Relaxed surfaces of MoTc2Ge (P42/mmc)

Miller indices refer to the conventional cell with roughly a = 4.9 Å, c = 4.9 Å. A slab's termination, or an adsorbate's site, needn't be the most stable one. Unless it was free, the lattice is the bulk crystal's, which may come from another functional.

A (001) slab (12 Ge, 12 Mo and 24 Tc atoms), relaxed in r2SCAN:
48
Lattice="6.8936 0 0 0 6.8936 0 0 0 29.2039" pbc="T T F"
Mo 0 0 7.614
Ge 5.101 1.793 8.237
Ge 1.793 5.101 8.237
Tc 2.595 0.797 8.745
Tc 0.797 2.595 8.745
Tc 6.096 4.299 8.745
Tc 4.299 6.096 8.745
Mo 3.447 3.447 9.438
Mo 0 0 9.823
Tc 4.324 0.867 10.99
Ge 1.741 1.741 11
Tc 6.026 2.57 10.99
Tc 0.867 4.324 10.99
Ge 5.153 5.153 11
Tc 2.57 6.026 10.99
Mo 3.447 3.447 11.948
Mo 0 0 12.312
Tc 2.59 0.866 13.401
Ge 5.151 1.742 13.392
Tc 0.866 2.59 13.401
Tc 6.027 4.303 13.401
Ge 1.742 5.151 13.392
Tc 4.303 6.027 13.401
Mo 3.447 3.447 14.518
Mo 0 0 14.686
Tc 4.313 0.856 15.803
Ge 1.704 1.704 15.812
Tc 6.037 2.581 15.803
Tc 0.856 4.313 15.803
Ge 5.189 5.189 15.812
Tc 2.581 6.037 15.803
Mo 3.447 3.447 16.892
Mo 0 0 17.256
Tc 2.58 0.877 18.214
Ge 5.187 1.706 18.204
Tc 0.877 2.58 18.214
Tc 6.017 4.314 18.214
Ge 1.706 5.187 18.204
Tc 4.314 6.017 18.214
Mo 3.447 3.447 19.381
Mo 0 0 19.766
Tc 4.244 0.852 20.459
Tc 6.042 2.65 20.459
Tc 0.852 4.244 20.459
Tc 2.65 6.042 20.459
Ge 1.654 1.654 20.967
Ge 5.24 5.24 20.967
Mo 3.447 3.447 21.59

A (001) slab (6 Ge, 6 Mo and 12 Tc atoms), relaxed in r2SCAN with the first 8 atoms held:
24
Lattice="4.8745 0 0 0 4.8745 0 0 0 27.9852" pbc="T T F"
Mo 0 0 12.165
Ge 2.437 0 13.383
Tc 1.223 2.437 13.383
Tc 3.651 2.437 13.383
Mo 0 0 14.602
Tc 2.437 1.223 15.821
Ge 0 2.437 15.821
Tc 2.437 3.651 15.821
Mo 0 0 7.433
Ge 2.437 0 8.073
Tc 1.274 2.437 8.604
Tc 3.601 2.437 8.604
Mo 0 0 9.677
Tc 2.437 1.198 10.945
Ge 0 2.437 10.936
Tc 2.437 3.677 10.945
Mo 0 0 17.168
Ge 2.437 0 18.154
Tc 1.199 2.437 18.187
Tc 3.676 2.437 18.187
Mo 0 0 19.718
Tc 2.437 1.268 20.34
Tc 2.437 3.606 20.34
Ge 0 2.437 20.699

A (100) slab (6 Ge, 6 Mo and 12 Tc atoms), relaxed in r2SCAN with the first 8 atoms held:
24
Lattice="4.8745 0 0 0 4.8746 0 0 0 27.9895" pbc="T T F"
Tc 1.223 0 12.165
Tc 3.651 0 12.165
Ge 0 2.437 12.165
Tc 2.437 2.437 13.379
Ge 2.437 0 14.602
Mo 0 1.219 14.602
Mo 0 3.656 14.602
Tc 2.437 2.437 15.825
Ge 0 2.437 7.281
Tc 1.19 0 7.601
Tc 3.684 0 7.601
Tc 2.437 2.437 8.198
Ge 2.437 0 9.827
Mo 0 1.238 9.789
Mo 0 3.636 9.789
Tc 2.437 2.437 10.77
Tc 1.24 0 17.08
Tc 3.634 0 17.08
Ge 0 2.437 17.08
Tc 2.437 2.437 18.276
Mo 0 1.138 19.469
Mo 0 3.737 19.469
Ge 2.437 0 20.434
Tc 2.437 2.437 20.477

A (101) slab (6 Ge, 6 Mo and 12 Tc atoms), relaxed in r2SCAN with the first 10 atoms held:
24
Lattice="4.8745 0 0 0 6.8937 0 0 0 24.9206" pbc="T T F"
Ge 2.437 0 10.737
Ge 0 3.447 10.737
Mo 0 0.862 11.599
Tc 2.437 2.588 11.595
Tc 1.223 5.17 12.46
Tc 3.651 5.17 12.46
Tc 2.437 0.859 13.325
Mo 0 2.585 13.322
Ge 0 0 14.184
Ge 2.437 3.447 14.184
Ge 0 6.88 7.407
Tc 2.437 6.42 8.234
Mo 0 4.112 8.262
Tc 1.222 1.744 9.13
Tc 3.652 1.744 9.13
Tc 2.437 4.272 9.57
Mo 0 5.91 9.835
Tc 2.437 5.979 15.149
Mo 0 4.337 15.301
Tc 1.225 1.709 15.786
Tc 3.649 1.709 15.786
Tc 2.437 4.041 16.583
Mo 0 6.436 16.774
Ge 2.437 6.827 17.6

A (112) slab (12 Ge, 12 Mo and 24 Tc atoms), relaxed in r2SCAN:
48
Lattice="6.8936 0 0 0 8.443 0 0 0 25.5289" pbc="T T F"
Tc 2.751 0.996 7.595
Tc 0.695 5.218 7.595
Ge 5.052 4.136 7.672
Ge 5.289 8.357 7.672
Mo 0.098 2.031 7.811
Mo 3.349 6.253 7.811
Tc 2.397 3.655 8.326
Tc 1.05 7.876 8.326
Tc 4.191 2.145 9.327
Tc 6.149 6.367 9.327
Mo 6.808 3.439 9.706
Mo 3.532 7.66 9.706
Ge 1.696 1.431 9.874
Ge 1.751 5.653 9.874
Tc 5.953 0.667 10.201
Tc 4.387 4.888 10.201
Tc 2.602 3.573 11.283
Tc 0.845 7.795 11.283
Mo 3.442 0.716 11.784
Ge 5.161 2.818 11.778
Mo 0.005 4.938 11.784
Ge 5.18 7.039 11.778
Tc 0.82 2.108 12.25
Tc 2.627 6.329 12.25
Tc 6.074 0.707 13.279
Tc 4.267 4.929 13.279
Mo 3.452 2.098 13.744
Mo 6.889 6.32 13.744
Ge 1.714 4.218 13.751
Ge 1.733 8.44 13.751
Tc 6.049 3.463 14.246
Tc 4.292 7.684 14.246
Tc 0.941 2.148 15.328
Tc 2.506 6.369 15.328
Ge 5.198 1.383 15.655
Ge 5.143 5.605 15.655
Mo 3.362 3.597 15.823
Mo 0.085 7.819 15.823
Tc 2.702 0.669 16.202
Tc 0.745 4.891 16.202
Tc 5.844 3.381 17.203
Tc 4.497 7.603 17.203
Mo 6.796 0.784 17.718
Mo 3.545 5.005 17.718
Tc 4.142 1.818 17.934
Ge 1.605 2.9 17.857
Tc 6.198 6.04 17.934
Ge 1.842 7.122 17.857

A (102) slab (20 Ge, 20 Mo and 40 Tc atoms), relaxed in r2SCAN:
80
Lattice="4.8745 0 0 0 21.7997 0 0 0 25.48" pbc="T T F"
Ge 2.437 0.05 7.405
Ge 0 3.236 8.091
Ge 0 14.064 8.109
Mo 0 0.456 8.208
Tc 2.437 4.461 8.196
Tc 2.437 15.4 8.187
Mo 0 11.286 8.434
Mo 0 16.711 8.446
Mo 0 5.867 8.462
Tc 1.265 8.888 8.709
Tc 3.61 8.888 8.709
Tc 1.246 19.79 8.662
Tc 3.629 19.79 8.662
Tc 2.437 2.291 8.894
Tc 2.437 13.233 9.001
Ge 2.437 6.669 9.283
Ge 2.437 17.572 9.303
Tc 2.437 11.005 9.956
Tc 2.437 0.099 10.098
Mo 0 1.645 10.362
Mo 0 12.564 10.448
Mo 0 7.064 10.546
Mo 0 17.954 10.511
Tc 1.21 4.409 10.589
Tc 3.664 4.409 10.589
Tc 1.206 15.286 10.599
Tc 3.668 15.286 10.599
Ge 0 20.782 10.638
Ge 0 9.847 10.713
Tc 2.437 8.785 11.21
Tc 2.437 19.656 11.186
Ge 2.437 2.218 11.59
Ge 2.437 13.092 11.632
Tc 2.437 6.567 12.144
Tc 2.437 17.444 12.142
Mo 0 2.735 12.657
Ge 0 5.45 12.74
Tc 1.214 10.908 12.749
Tc 3.661 10.908 12.749
Mo 0 13.624 12.725
Ge 0 16.35 12.74
Tc 1.214 21.792 12.731
Tc 3.661 21.792 12.731
Mo 0 8.164 12.823
Mo 0 19.075 12.755
Tc 2.437 4.333 13.336
Tc 2.437 15.256 13.338
Ge 2.437 19.607 13.848
Ge 2.437 8.681 13.89
Tc 2.437 2.115 14.27
Tc 2.437 13.044 14.294
Ge 0 1.053 14.767
Ge 0 11.918 14.842
Mo 0 3.836 14.933
Tc 1.21 6.49 14.891
Tc 3.664 6.49 14.891
Tc 1.206 17.413 14.881
Tc 3.668 17.413 14.881
Mo 0 14.746 14.969
Mo 0 20.135 15.032
Mo 0 9.255 15.118
Tc 2.437 10.801 15.382
Tc 2.437 21.694 15.524
Ge 2.437 4.231 16.197
Ge 2.437 15.128 16.177
Tc 2.437 19.466 16.479
Tc 2.437 8.609 16.586
Tc 1.265 2.012 16.771
Tc 3.61 2.012 16.771
Tc 1.246 12.91 16.818
Tc 3.629 12.91 16.818
Mo 0 5.033 17.018
Mo 0 15.988 17.034
Mo 0 21.413 17.046
Tc 2.437 6.438 17.284
Mo 0 10.444 17.272
Tc 2.437 17.299 17.293
Ge 0 7.664 17.389
Ge 0 18.636 17.371
Ge 2.437 10.85 18.075
